Relaxed structures: MgNa2SiSe4

In MgNa2SiSe4, a fraction x of the Mg atoms was replaced by Zn. Every composition used one cell of 16 atoms with 2 of these sites, and the atoms and the lattice relaxed.

MgNa2SiSe4 (Fmm2), relaxed in PBEsol (GPAW):
{"group": "Fmm2", "cell": {"a": 8.042, "b": 8.045, "c": 13.485}, "sites": [["Mg", "4a", 0, 0, 0], ["Na", "8b", 0.25, 0.25, 0.25], ["Se", "8c", 0, 0.2255, 0.6033], ["Se", "8d", 0.2255, 0, 0.3967], ["Si", "4a", 0, 0, 0.5]]}

MgNa2SiSe4 (Fmm2), relaxed in r2SCAN (VASP):
{"group": "Fmm2", "cell": {"a": 8.07, "b": 8.073, "c": 13.401}, "sites": [["Mg", "4a", 0, 0, 0.9999], ["Na", "8b", 0.25, 0.25, 0.2501], ["Se", "8c", 0, 0.2252, 0.6031], ["Se", "8d", 0.2252, 0, 0.3968], ["Si", "4a", 0, 0, 0.5]]}

MgZnNa4Si2Se8 (Amm2), relaxed in r2SCAN (VASP):
{"group": "Amm2", "cell": {"a": 7.949, "b": 7.943, "c": 13.5}, "sites": [["Mg", "2b", 0.5, 0, 0.5002], ["Na", "8f", 0.246, 0.2478, 0.2502], ["Se", "4c", 0.2275, 0, 0.6055], ["Se", "4c", 0.2692, 0, 0.0987], ["Se", "4d", 0, 0.2305, 0.4012], ["Se", "4e", 0.5, 0.228, 0.8943], ["Si", "2a", 0, 0, 0.5034], ["Si", "2b", 0.5, 0, 0.9964], ["Zn", "2a", 0, 0, 0.9998]]}

ZnNa2SiSe4 (Fmm2), relaxed in PBEsol (GPAW):
{"group": "Fmm2", "cell": {"a": 7.783, "b": 7.787, "c": 13.655}, "sites": [["Na", "8b", 0.25, 0.25, 0.25], ["Se", "8c", 0, 0.235, 0.6008], ["Se", "8d", 0.235, 0, 0.3991], ["Si", "4a", 0, 0, 0.5], ["Zn", "4a", 0, 0, 0]]}
